Relaxed point defects in Sc4Ti3O12 (P-1)

Each is one defect in a periodic cell, named by the atoms that it adds and removes. Nearby atoms may have rearranged, and its site needn't be the most stable one. Unless it was free, the lattice is the bulk crystal's, which may come from another functional.

One interstitial Li atom (LiO72Sc24Ti18, atomic moments summing to 0.9 μB), loosely relaxed in HSE06:
115
Lattice="-6.7782 5.9592 0.0041 2.0635 2.3212 -11.6603 -10.8442 -5.9591 0.0344" pbc="T T T"
O -9.388 -2.685 -11.235
O -4.489 3.274 -11.244
O -2.432 4.645 -11.21
O -8.318 4.777 -11.163
O -7.403 -1 -11.085
O -10.376 3.311 -11.077
Sc -0.508 3.831 -11.066
Sc -5.479 -1.751 -11.035
Sc -6.375 4.038 -11.005
Ti -5.323 7.176 -10.727
Ti -4.466 1.278 -10.622
O -0.454 1.601 -10.556
O -12.273 1.45 -10.525
O -6.362 1.683 -10.484
Ti -10.392 1.329 -10.333
O -10.075 -0.469 -9.829
O -4.275 -0.402 -9.761
O -5.163 5.501 -9.8
Sc -8.273 -1.814 -9.477
Sc -3.386 4.211 -9.489
Sc -9.26 4.269 -9.449
O -14.943 1.979 -9.333
O -3.236 2.064 -9.291
O -6.157 -2.311 -9.066
O -9.109 2.111 -9.144
O -1.179 3.659 -9.052
O -7.069 3.709 -9.016
Ti -13.151 1.767 -8.638
Ti -7.202 1.834 -8.587
Ti -1.364 1.805 -8.587
O -13.451 -0.173 -8.19
O -7.57 -0.17 -8.179
O -11.329 1.34 -8.248
O -8.514 5.813 -8.186
O -5.526 1.371 -8.059
O 0.34 1.365 -8.061
Sc -11.132 -0.729 -7.971
Sc -5.296 -0.703 -7.934
Sc -6.164 5.272 -7.93
O -9.352 -1.926 -7.669
O -4.405 4.08 -7.661
O -10.309 4.074 -7.649
O -13.752 2.113 -6.875
Sc -9.953 2.207 -6.942
Sc -4.104 2.225 -6.887
O -2.001 2.153 -6.862
Sc -9.095 -3.762 -6.82
O -7.848 2.149 -6.837
Ti -8.269 -0.738 -6.466
Ti -14.132 -0.684 -6.399
Ti -9.186 5.239 -6.431
O -9.899 0.178 -6.332
O -4.043 0.183 -6.294
O -4.931 6.144 -6.25
O -12.149 -1.26 -6.247
O -6.289 -1.306 -6.233
O -7.186 4.691 -6.225
O -8.386 -2.348 -5.367
O -11.542 2.165 -5.38
O -9.286 3.608 -5.393
O -3.402 3.655 -5.4
O -10.636 -3.803 -5.273
O -5.649 2.169 -5.341
Ti -6.398 -2.921 -5.171
Ti -7.282 3.066 -5.182
Ti -1.419 3.078 -5.178
Sc -11.456 0.144 -4.775
O -7.685 0.202 -4.785
O -1.848 0.185 -4.794
Sc -5.573 0.132 -4.744
O -13.554 0.233 -4.722
Sc -6.517 6.095 -4.665
O -11.19 -1.693 -3.966
O -5.291 -1.73 -3.965
O -6.166 4.227 -3.967
Sc -10.308 3.026 -3.691
Sc -4.39 3.04 -3.695
Sc -9.419 -2.883 -3.613
O -10.022 0.982 -3.596
O -4.164 0.98 -3.571
O -2.116 2.509 -3.478
O -7.065 -3.445 -3.406
O -15.961 0.998 -3.361
O -7.956 2.495 -3.427
Ti -8.325 0.54 -3.073
Ti -2.474 0.482 -3.032
Ti -14.181 0.574 -2.903
O -8.48 -1.307 -2.593
O -9.428 4.577 -2.607
O -14.377 -1.313 -2.532
O -0.627 0.224 -2.462
O -6.462 0.296 -2.345
O -12.316 0.312 -2.241
Sc -7.204 4.052 -2.154
Sc -12.244 -1.855 -2.137
Sc -6.33 -1.855 -2.139
O -5.409 2.751 -1.87
O -10.435 -3.007 -1.798
O -11.329 2.781 -1.815
Ti -10.089 -4.952 -1.203
O -3.365 0.631 -1.141
O -9.316 0.694 -1.067
O -14.886 0.906 -1.084
Ti -5.25 1.072 -1.013
Ti -11.175 1.125 -0.893
O -13.143 -2.718 -0.567
Sc -15.032 -1.872 -0.563
Sc -3.346 -1.706 -0.619
Sc -9.226 -1.538 -0.59
O -8.175 3.521 -0.455
O -6.091 4.946 -0.484
O -7.289 -2.295 -0.415
O -5.236 -0.94 -0.392
O -11.213 -0.999 -0.194
Li -11.305 -3.008 0.012

One interstitial C atom (CO72Sc24Ti18, charge +2), loosely relaxed in r2SCAN:
115
Lattice="-6.7782 5.9592 0.0041 2.0635 2.3212 -11.6603 -10.8442 -5.9591 0.0344" pbc="T T T"
O -9.436 -2.695 -11.218
O -7.392 -1.224 -11.202
O -4.483 3.218 -11.19
O -10.331 3.262 -11.183
O -2.455 4.747 -11.216
O -8.31 4.78 -11.194
Sc -0.493 4.006 -11.056
Sc -12.228 4.02 -10.997
Sc -6.347 4.099 -11.041
Ti -4.379 1.205 -10.691
Ti -10.397 1.157 -10.645
O -0.51 1.602 -10.562
Ti -5.364 7.191 -10.635
O -6.374 1.495 -10.469
O -12.266 1.562 -10.505
O -10.121 -0.489 -9.773
O -5.17 5.478 -9.801
O -4.28 -0.437 -9.725
Sc -8.339 -1.793 -9.496
Sc -9.274 4.22 -9.499
Sc -3.397 4.199 -9.509
O -14.971 2.001 -9.295
O -9.173 2.029 -9.228
O -3.338 2.011 -9.17
O -7.11 3.647 -9.082
O -1.203 3.661 -9.076
O -6.165 -2.318 -9.023
Ti -7.373 1.741 -8.95
Ti -1.318 1.789 -8.668
Ti -13.13 1.749 -8.606
O -7.551 -0.155 -8.321
O -8.497 5.793 -8.256
O -13.487 -0.196 -8.227
O -11.4 1.3 -8.069
O 0.378 1.343 -8.143
Sc -6.18 5.23 -7.953
Sc -11.084 -0.754 -7.908
Sc -5.319 -0.743 -7.923
O -5.766 1.486 -7.784
O -9.304 -1.901 -7.66
O -4.415 4.075 -7.675
O -10.269 4.038 -7.649
Sc -3.935 2.243 -6.994
Sc -9.079 -3.743 -6.865
Sc -10.026 2.145 -6.894
O -1.908 2.123 -6.874
O -13.77 1.983 -6.823
O -7.74 1.997 -6.772
C -6.516 1.319 -6.596
Ti -9.177 5.253 -6.512
Ti -14.141 -0.653 -6.447
Ti -8.114 -0.647 -6.415
O -4.041 0.208 -6.367
O -6.218 -1.499 -6.26
O -9.844 0.157 -6.271
O -7.227 4.709 -6.256
O -4.962 6.124 -6.279
O -12.156 -1.27 -6.221
O -5.847 2.084 -5.595
O -8.337 -2.365 -5.365
O -9.262 3.583 -5.401
O -3.419 3.6 -5.427
O -10.613 -3.796 -5.31
O -11.489 2.123 -5.344
Ti -13.193 2.925 -5.154
Ti -1.405 3.075 -5.186
Ti -7.4 3.189 -5.056
Sc -5.574 0.029 -4.796
O -1.84 0.197 -4.801
Sc -11.411 0.118 -4.715
O -7.674 0.096 -4.659
O -13.54 0.245 -4.734
Sc -6.492 6.122 -4.727
O -6.153 4.194 -4.011
O -5.289 -1.77 -3.949
O -11.149 -1.729 -3.937
Sc -9.363 -2.926 -3.679
Sc -10.301 3.016 -3.661
O -4.193 1.016 -3.648
Sc -4.287 3.071 -3.638
O -15.913 0.964 -3.489
O -10.02 0.972 -3.491
O -7.988 2.527 -3.365
O -2.113 2.515 -3.418
O -7.075 -3.471 -3.335
Ti -2.472 0.532 -3.057
Ti -14.173 0.565 -2.964
Ti -8.312 0.51 -2.932
O -9.406 4.622 -2.603
O -8.487 -1.368 -2.541
O -14.329 -1.343 -2.531
O -0.581 0.298 -2.396
O -12.305 0.301 -2.298
O -6.454 0.308 -2.271
Sc -12.175 -1.863 -2.104
Sc -6.308 -1.88 -2.126
Sc -7.202 4.117 -2.124
O -5.427 2.827 -1.865
O -10.409 -3.156 -1.833
O -11.308 2.801 -1.829
O -3.35 0.772 -1.162
O -15.06 0.73 -1.068
Ti -10.187 -4.855 -1.001
O -9.191 0.704 -1.042
Ti -11.1 1.103 -0.972
Ti -5.231 1.15 -1.005
Sc -9.227 -1.758 -0.627
Sc -15.096 -1.695 -0.578
Sc -3.317 -1.714 -0.641
O -13.14 -2.43 -0.4
O -7.236 -2.417 -0.399
O -11.099 -0.96 -0.364
O -5.182 -0.944 -0.384
O -8.155 3.543 -0.449
O -6.142 5.024 -0.43

One interstitial C atom (CO72Sc24Ti18, charge +4), loosely relaxed in r2SCAN:
115
Lattice="-6.7782 5.9592 0.0041 2.0635 2.3212 -11.6603 -10.8442 -5.9591 0.0344" pbc="T T T"
O -3.962 7.141 -11.542
O -8.379 4.504 -11.366
O -2.409 4.77 -11.267
O -7.457 -1.108 -11.179
O -4.404 3.293 -11.202
O -9.493 -2.826 -11.126
Sc -5.49 -1.801 -11.029
Sc -6.336 3.983 -11.015
Sc -0.45 4.155 -11.045
O -10.708 2.946 -10.844
Ti -4.436 1.25 -10.651
Ti -10.026 1.28 -10.688
O -6.308 1.64 -10.559
O -0.848 1.448 -10.531
O -12.914 1.371 -10.378
C -14.17 1.496 -10.449
Ti -5.808 7.131 -10.433
O -10.101 -0.473 -9.776
O -4.212 -0.466 -9.825
O -5.197 5.448 -9.794
Sc -8.362 -1.605 -9.456
Sc -9.25 4.152 -9.543
Sc -3.343 4.215 -9.524
O -14.841 1.925 -9.425
O -8.931 1.975 -9.355
O -3.258 2.052 -9.237
O -1.197 3.688 -9.095
O -6.174 -2.316 -9.028
O -7.058 3.69 -9.049
Ti -7.151 1.822 -8.596
Ti -1.457 1.791 -8.645
O 0.491 1.41 -8.426
Ti -12.961 1.856 -8.308
O -13.411 -0.111 -8.168
O -7.571 -0.15 -8.203
O -11.261 1.384 -8.16
O -8.446 5.801 -8.24
O -5.461 1.32 -8.117
Sc -5.217 -0.731 -7.951
Sc -6.165 5.25 -7.957
Sc -11.122 -0.735 -7.937
O -9.352 -1.94 -7.672
O -10.227 4.036 -7.697
O -4.356 4.079 -7.684
O -7.839 2.136 -6.863
O -1.943 2.085 -6.85
Sc -4.066 2.203 -6.926
Sc -9.166 -3.74 -6.781
Sc -9.915 2.213 -6.841
O -13.815 2.082 -6.735
Ti -14.138 -0.704 -6.451
Ti -9.135 5.268 -6.466
Ti -8.238 -0.703 -6.441
O -6.269 -1.3 -6.26
O -9.907 0.171 -6.261
O -4.005 0.169 -6.3
O -7.171 4.685 -6.26
O -4.97 6.148 -6.327
O -12.152 -1.28 -6.227
O -8.37 -2.312 -5.358
O -5.628 2.182 -5.38
O -9.261 3.646 -5.408
O -3.374 3.613 -5.404
O -10.619 -3.796 -5.325
O -11.512 2.17 -5.338
Ti -7.281 3.069 -5.219
Ti -1.43 3.07 -5.181
Ti -6.386 -2.874 -5.117
O -13.569 0.227 -4.769
O -7.683 0.248 -4.815
Sc -5.561 0.158 -4.786
Sc -11.447 0.15 -4.718
O -1.781 0.206 -4.742
Sc -6.472 6.083 -4.738
O -11.147 -1.699 -3.953
O -5.291 -1.69 -3.983
O -6.215 4.233 -3.968
Sc -4.454 3.039 -3.752
Sc -9.382 -2.89 -3.676
Sc -10.291 3.101 -3.734
O -15.933 1.015 -3.486
O -4.153 0.99 -3.549
O -8.026 2.507 -3.465
O -7.062 -3.453 -3.385
O -2.047 2.492 -3.392
O -10.13 1.006 -3.303
Ti -14.199 0.557 -3.058
Ti -8.194 0.545 -3.005
Ti -2.458 0.57 -3.004
O -14.336 -1.352 -2.658
O -8.454 -1.337 -2.614
O -9.421 4.615 -2.582
O -6.417 0.363 -2.407
O -12.37 0.315 -2.339
Sc -12.201 -1.834 -2.162
Sc -6.317 -1.828 -2.166
O -0.518 0.199 -2.194
Sc -7.351 4.008 -2.212
O -11.346 2.851 -1.915
O -5.471 2.873 -1.864
O -10.433 -3.103 -1.824
Ti -10.853 1.105 -1.414
O -8.94 0.772 -1.179
O -3.281 0.824 -1.121
Ti -10.259 -4.747 -1
O -15.238 0.602 -0.983
Ti -5.168 1.146 -0.99
Sc -15.035 -1.765 -0.801
Sc -3.431 -1.803 -0.664
Sc -9.138 -1.644 -0.635
O -7.243 -2.413 -0.455
O -5.249 -0.892 -0.479
O -10.981 -0.763 -0.513
O -13.119 -2.254 -0.376
O -8.218 3.645 -0.369

One interstitial C atom (CO72Sc24Ti18), loosely relaxed in r2SCAN:
115
Lattice="-6.7782 5.9592 0.0041 2.0635 2.3212 -11.6603 -10.8442 -5.9591 0.0344" pbc="T T T"
C -14.929 2.124 -11.372
O -9.437 -3.068 -11.322
O -7.442 -1.114 -11.23
O -10.337 3.298 -11.16
O -4.461 3.252 -11.226
O -2.377 4.648 -11.174
O -8.289 4.764 -11.18
Sc -5.453 -1.852 -10.995
Sc -0.451 3.91 -11.038
Sc -6.35 4.029 -11.008
Ti -4.499 1.224 -10.651
Ti -10.336 1.153 -10.593
O -12.21 1.488 -10.546
O -6.39 1.63 -10.505
O -0.709 1.591 -10.471
Ti -5.556 7.123 -10.196
O -10.092 -0.581 -9.818
O -4.262 -0.454 -9.768
O -5.153 5.364 -9.714
Sc -8.256 -1.789 -9.495
Sc -9.261 4.179 -9.477
Sc -3.373 4.161 -9.474
O -9.125 1.979 -9.27
O -3.277 2.019 -9.239
O -6.167 -2.321 -9.059
O -7.114 3.668 -9.025
O -1.196 3.652 -9.015
O -15.075 2.078 -8.92
Ti -13.125 1.753 -8.563
Ti -7.25 1.78 -8.614
Ti -1.469 1.769 -8.636
O 0.378 1.266 -8.26
O -13.506 -0.174 -8.225
O -7.567 -0.204 -8.244
O -8.524 5.769 -8.174
O -11.386 1.31 -8.105
O -5.535 1.349 -8.07
Sc -11.129 -0.744 -7.937
Sc -5.284 -0.71 -7.933
Sc -6.193 5.175 -7.87
O -10.307 4.025 -7.663
O -9.381 -1.883 -7.647
O -4.409 4.032 -7.634
Sc -9.053 -3.775 -6.923
Sc -9.98 2.179 -6.893
Sc -4.11 2.185 -6.868
O -13.69 2.072 -6.795
O -7.879 2.096 -6.848
O -1.997 2.113 -6.835
Ti -8.268 -0.723 -6.464
Ti -14.155 -0.709 -6.41
Ti -9.193 5.219 -6.43
O -9.909 0.167 -6.268
O -4.058 0.153 -6.281
O -4.961 6.137 -6.266
O -12.18 -1.267 -6.246
O -6.289 -1.282 -6.238
O -7.203 4.657 -6.194
O -8.367 -2.342 -5.411
O -9.287 3.589 -5.374
O -3.416 3.637 -5.376
O -10.627 -3.813 -5.313
O -11.514 2.165 -5.332
O -5.657 2.17 -5.343
Ti -6.379 -2.899 -5.164
Ti -7.303 3.032 -5.161
Ti -1.429 3.065 -5.186
O -7.684 0.225 -4.775
O -1.868 0.198 -4.796
Sc -11.47 0.144 -4.73
Sc -5.578 0.145 -4.712
O -13.582 0.213 -4.746
Sc -6.536 6.121 -4.634
O -11.164 -1.706 -3.983
O -5.263 -1.711 -3.952
O -6.2 4.235 -3.936
Sc -9.381 -2.884 -3.709
Sc -10.298 3.023 -3.672
Sc -4.42 3.063 -3.662
O -10.032 0.972 -3.545
O -4.197 1.021 -3.519
O -7.066 -3.436 -3.443
O -7.977 2.491 -3.389
O -2.126 2.535 -3.444
O -15.969 1.009 -3.314
Ti -8.321 0.531 -3.031
Ti -2.442 0.547 -3.014
Ti -14.119 0.544 -2.948
O -8.465 -1.331 -2.599
O -9.388 4.589 -2.577
O -14.364 -1.32 -2.495
O -0.637 0.408 -2.503
O -12.286 0.316 -2.364
O -6.447 0.283 -2.347
Sc -7.32 4.091 -2.165
Sc -12.179 -1.87 -2.128
Sc -6.318 -1.872 -2.132
O -10.382 -3.005 -1.884
O -11.328 2.798 -1.826
O -5.442 2.762 -1.81
Ti -9.9 -4.746 -1.242
O -14.777 1.04 -1.16
O -9.216 0.735 -1.079
O -3.311 0.682 -1.12
Ti -5.226 1.059 -1.027
O -5.964 5.173 -0.991
Ti -11.118 1.132 -0.937
Sc -3.321 -1.692 -0.595
Sc -9.239 -1.619 -0.616
O -13.102 -2.567 -0.456
Sc -15.031 -1.893 -0.535
O -7.278 -2.332 -0.397
O -5.226 -0.952 -0.408
O -11.161 -0.918 -0.39
O -8.098 3.654 -0.316

One interstitial C atom (CO72Sc24Ti18, charge +1, atomic moments summing to 0.8 μB), loosely relaxed in r2SCAN:
115
Lattice="-6.7782 5.9592 0.0041 2.0635 2.3212 -11.6603 -10.8442 -5.9591 0.0344" pbc="T T T"
O -4.48 3.254 -11.263
O -7.558 -1.033 -11.182
O -2.381 4.607 -11.183
O -8.265 4.779 -11.181
O -10.388 3.377 -11.123
O -9.485 -2.96 -10.958
Sc -5.478 -1.726 -11.011
Sc -0.549 3.746 -10.963
Sc -6.367 4.004 -10.989
Ti -4.498 1.262 -10.653
O -12.185 1.348 -10.602
O -0.784 1.567 -10.475
O -6.392 1.676 -10.493
Ti -10.312 1.263 -10.367
Ti -5.634 7.151 -10.232
O -10.126 -0.522 -9.841
O -4.278 -0.414 -9.774
O -5.145 5.367 -9.739
Sc -8.302 -1.797 -9.481
Sc -3.395 4.192 -9.491
Sc -9.247 4.26 -9.471
O -3.288 2.038 -9.254
O -14.941 1.956 -9.173
O -9.101 2.103 -9.168
O -6.155 -2.306 -9.124
O -1.214 3.63 -8.968
O -7.084 3.683 -9.022
Ti -13.102 1.752 -8.647
Ti -7.2 1.796 -8.568
Ti -1.5 1.761 -8.619
O 0.415 1.305 -8.332
O -13.438 -0.185 -8.238
O -7.568 -0.178 -8.233
O -11.308 1.342 -8.232
O -8.492 5.782 -8.169
Sc -11.127 -0.734 -7.974
O -5.507 1.353 -8.041
Sc -5.264 -0.712 -7.929
Sc -6.161 5.186 -7.918
O -9.365 -1.918 -7.684
O -10.297 4.07 -7.656
O -4.378 4.032 -7.646
Sc -9.019 -3.781 -6.964
O -13.676 2.114 -6.885
Sc -9.932 2.211 -6.936
O -7.836 2.113 -6.822
O -1.995 2.059 -6.814
Sc -4.099 2.194 -6.831
Ti -14.1 -0.726 -6.465
Ti -8.244 -0.72 -6.47
Ti -9.162 5.237 -6.405
O -12.156 -1.27 -6.282
O -9.893 0.178 -6.336
O -4.922 6.144 -6.342
O -6.266 -1.279 -6.245
O -4.027 0.162 -6.241
O -7.155 4.648 -6.225
O -10.569 -3.802 -5.384
O -8.339 -2.355 -5.426
O -11.498 2.178 -5.39
O -9.256 3.599 -5.374
O -3.383 3.658 -5.392
O -5.632 2.186 -5.311
Ti -6.359 -2.905 -5.199
Ti -1.379 3.055 -5.205
Ti -7.283 3.055 -5.123
Sc -11.4 0.148 -4.807
O -7.676 0.242 -4.806
O -1.763 0.158 -4.76
O -13.519 0.257 -4.812
Sc -6.417 6.106 -4.793
Sc -5.572 0.145 -4.698
O -11.127 -1.687 -4.034
O -5.267 -1.726 -3.964
O -6.173 4.28 -3.92
Sc -9.322 -2.923 -3.703
Sc -10.292 3.035 -3.685
Sc -4.394 3.071 -3.69
O -9.997 0.998 -3.609
O -15.875 0.954 -3.508
O -4.154 1.024 -3.533
O -2.039 2.495 -3.523
O -7.058 -3.45 -3.419
O -7.91 2.509 -3.343
Ti -14.112 0.546 -3.079
Ti -8.309 0.55 -3.061
Ti -2.45 0.503 -3.034
O -14.248 -1.354 -2.565
O -8.422 -1.302 -2.633
O -9.346 4.565 -2.617
O -6.405 0.278 -2.397
O -12.268 0.363 -2.352
Sc -12.166 -1.8 -2.209
O -0.751 0.41 -2.175
Sc -6.333 -1.871 -2.144
Sc -7.189 4.15 -2.088
O -10.351 -2.834 -1.926
O -11.319 2.808 -1.827
O -5.394 2.753 -1.827
O -3.392 0.533 -1.11
O -9.28 0.691 -1.082
O -14.831 0.769 -1.063
C -16.117 0.454 -0.991
Ti -5.242 1.023 -1.047
Ti -10.938 -4.257 -0.855
Ti -11.178 1.14 -0.914
O -5.554 5.156 -0.937
O -12.902 -3.073 -0.74
Sc -14.793 -2.083 -0.607
Sc -3.334 -1.687 -0.647
Sc -9.273 -1.517 -0.628
O -7.354 -2.321 -0.424
O -5.276 -0.998 -0.405
O -11.275 -0.939 -0.285
O -8.065 3.774 -0.297

One interstitial C atom (CO72Sc24Ti18, charge +3, atomic moments summing to 0.7 μB), loosely relaxed in r2SCAN:
115
Lattice="-6.7782 5.9592 0.0041 2.0635 2.3212 -11.6603 -10.8442 -5.9591 0.0344" pbc="T T T"
O -9.437 -2.697 -11.196
O -7.4 -1.213 -11.189
O -4.485 3.2 -11.21
O -10.338 3.256 -11.187
O -2.461 4.74 -11.217
O -8.306 4.765 -11.194
Sc -0.497 4.004 -11.056
Sc -6.346 4.084 -11.051
Sc -12.231 4.022 -11.003
Ti -10.408 1.153 -10.654
Ti -4.372 1.2 -10.703
O -0.521 1.596 -10.567
Ti -5.374 7.178 -10.619
O -6.38 1.474 -10.475
O -12.274 1.563 -10.499
O -10.127 -0.486 -9.764
O -5.166 5.458 -9.799
O -4.277 -0.442 -9.729
Sc -8.352 -1.79 -9.494
Sc -9.272 4.217 -9.502
Sc -3.4 4.188 -9.512
O -14.977 2 -9.279
O -9.181 2.022 -9.237
O -3.324 1.998 -9.18
O -7.104 3.612 -9.078
O -1.21 3.654 -9.081
O -6.173 -2.311 -9.021
Ti -7.396 1.72 -8.977
Ti -1.306 1.774 -8.69
Ti -13.142 1.75 -8.61
O -7.576 -0.152 -8.253
O -8.496 5.779 -8.252
O -13.483 -0.2 -8.21
O 0.393 1.313 -8.174
O -11.409 1.312 -8.068
Sc -6.178 5.203 -7.951
Sc -5.288 -0.784 -7.93
Sc -11.141 -0.745 -7.923
O -5.747 1.489 -7.785
O -9.351 -1.924 -7.654
O -4.411 4.044 -7.669
O -10.278 4.035 -7.646
Sc -3.871 2.218 -7.007
Sc -9.079 -3.785 -6.881
O -1.869 2.108 -6.88
Sc -10.055 2.152 -6.887
O -13.76 2.041 -6.828
O -7.707 2.055 -6.781
C -6.471 1.56 -6.644
Ti -9.172 5.263 -6.498
Ti -8.244 -0.758 -6.428
Ti -14.142 -0.697 -6.436
O -9.866 0.167 -6.277
O -4.04 0.209 -6.347
O -4.954 6.109 -6.287
O -6.264 -1.381 -6.241
O -12.152 -1.277 -6.212
O -7.225 4.709 -6.242
O -5.821 2.126 -5.596
O -8.362 -2.377 -5.371
O -9.266 3.589 -5.388
O -3.399 3.563 -5.429
O -10.598 -3.806 -5.31
O -11.509 2.132 -5.347
Ti -6.408 -2.985 -5.176
Ti -12.231 -2.891 -5.143
Ti -7.418 3.213 -5.008
O -1.832 0.202 -4.791
Sc -11.444 0.12 -4.692
Sc -5.573 0.051 -4.698
O -13.565 0.2 -4.73
O -7.675 0.157 -4.732
Sc -6.484 6.121 -4.729
O -5.274 -1.762 -3.956
O -6.159 4.202 -3.99
O -11.137 -1.731 -3.937
Sc -9.371 -2.944 -3.669
O -4.174 1.046 -3.638
Sc -10.295 3.013 -3.649
Sc -4.266 3.089 -3.625
O -15.908 0.957 -3.485
O -10.009 0.969 -3.52
O -7.062 -3.472 -3.377
O -2.096 2.525 -3.407
O -7.993 2.531 -3.343
Ti -8.308 0.5 -2.969
Ti -2.449 0.537 -3.04
Ti -14.172 0.562 -2.966
O -8.471 -1.366 -2.572
O -9.403 4.628 -2.598
O -14.323 -1.338 -2.511
O -0.579 0.308 -2.379
O -12.288 0.303 -2.324
O -6.42 0.294 -2.343
Sc -12.171 -1.861 -2.099
Sc -6.303 -1.892 -2.129
Sc -7.196 4.126 -2.099
O -5.428 2.829 -1.864
O -10.4 -3.151 -1.829
O -11.307 2.793 -1.832
O -3.347 0.774 -1.163
O -15.066 0.739 -1.063
O -9.188 0.692 -1.059
Ti -10.188 -4.848 -0.981
Ti -11.097 1.091 -0.968
Ti -5.224 1.149 -1.018
Sc -15.102 -1.699 -0.564
Sc -9.223 -1.75 -0.644
Sc -3.32 -1.727 -0.643
O -13.14 -2.43 -0.394
O -7.237 -2.418 -0.408
O -11.097 -0.958 -0.367
O -5.187 -0.95 -0.404
O -8.158 3.539 -0.438
O -6.146 5.025 -0.413

One interstitial C atom (CO72Sc24Ti18, charge +4), loosely relaxed in HSE06:
115
Lattice="-6.7782 5.9592 0.0041 2.0635 2.3212 -11.6603 -10.8442 -5.9591 0.0344" pbc="T T T"
O -3.964 7.127 -11.53
O -8.387 4.491 -11.366
O -2.407 4.761 -11.265
O -7.46 -1.102 -11.173
O -4.397 3.295 -11.2
O -9.493 -2.82 -11.117
Sc -0.449 4.159 -11.051
Sc -5.501 -1.8 -11.028
Sc -6.335 3.978 -11.024
O -10.721 2.933 -10.822
Ti -4.433 1.239 -10.661
Ti -10.018 1.285 -10.693
O -6.283 1.629 -10.557
O -0.836 1.432 -10.531
O -12.922 1.356 -10.37
C -14.178 1.483 -10.438
Ti -5.814 7.118 -10.436
O -10.114 -0.463 -9.771
O -4.225 -0.464 -9.827
O -5.217 5.446 -9.792
Sc -8.368 -1.593 -9.456
Sc -9.252 4.14 -9.539
Sc -3.34 4.205 -9.524
O -14.838 1.908 -9.423
O -8.921 1.967 -9.363
O -3.253 2.042 -9.245
O -7.059 3.683 -9.058
O -1.198 3.682 -9.103
O -6.186 -2.319 -9.028
Ti -7.15 1.827 -8.58
Ti -1.457 1.793 -8.631
O 0.478 1.403 -8.416
Ti -12.963 1.856 -8.302
O -7.578 -0.153 -8.184
O -8.45 5.799 -8.225
O -13.417 -0.119 -8.148
O -5.477 1.316 -8.089
O -11.281 1.381 -8.128
Sc -5.223 -0.734 -7.95
Sc -6.172 5.247 -7.958
Sc -11.127 -0.741 -7.938
O -9.35 -1.94 -7.673
O -10.225 4.035 -7.698
O -4.357 4.076 -7.689
O -1.942 2.106 -6.865
O -7.84 2.153 -6.868
Sc -4.069 2.203 -6.926
Sc -9.171 -3.739 -6.78
Sc -9.915 2.217 -6.842
O -13.812 2.103 -6.744
Ti -14.144 -0.719 -6.456
Ti -9.139 5.258 -6.471
Ti -8.245 -0.71 -6.437
O -6.268 -1.29 -6.251
O -9.896 0.172 -6.266
O -3.992 0.169 -6.305
O -7.169 4.691 -6.252
O -4.958 6.147 -6.336
O -12.15 -1.278 -6.22
O -8.371 -2.314 -5.365
O -5.637 2.187 -5.37
O -9.262 3.645 -5.415
O -3.374 3.607 -5.413
O -10.628 -3.794 -5.324
O -11.515 2.172 -5.325
Ti -7.276 3.081 -5.219
Ti -1.422 3.08 -5.179
Ti -6.376 -2.862 -5.118
O -13.561 0.216 -4.768
O -7.683 0.234 -4.804
Sc -5.56 0.16 -4.787
Sc -11.437 0.148 -4.724
O -1.775 0.197 -4.735
Sc -6.465 6.085 -4.74
O -11.147 -1.698 -3.952
O -5.292 -1.686 -3.983
O -6.219 4.237 -3.966
Sc -4.451 3.048 -3.753
Sc -9.374 -2.886 -3.677
Sc -10.284 3.104 -3.733
O -4.135 0.998 -3.575
O -15.907 1.02 -3.515
O -8.023 2.514 -3.48
O -7.051 -3.446 -3.405
O -2.041 2.5 -3.407
O -10.12 1.009 -3.315
Ti -14.188 0.554 -3.084
Ti -8.19 0.543 -3.012
Ti -2.46 0.575 -3.022
O -14.339 -1.343 -2.65
O -8.45 -1.333 -2.609
O -9.416 4.628 -2.581
O -6.42 0.367 -2.406
O -12.369 0.322 -2.33
Sc -12.202 -1.827 -2.165
Sc -6.319 -1.828 -2.166
O -0.513 0.202 -2.188
Sc -7.358 4.013 -2.217
O -11.325 2.852 -1.92
O -5.462 2.871 -1.864
O -10.423 -3.11 -1.825
Ti -10.838 1.113 -1.425
O -8.948 0.781 -1.184
O -3.3 0.835 -1.128
Ti -10.269 -4.74 -0.991
O -15.269 0.614 -0.976
Ti -5.17 1.153 -0.981
Sc -15.038 -1.77 -0.793
Sc -3.431 -1.808 -0.667
Sc -9.133 -1.646 -0.627
O -7.242 -2.423 -0.463
O -5.251 -0.896 -0.483
O -10.979 -0.765 -0.512
O -13.119 -2.248 -0.379
O -8.222 3.649 -0.369
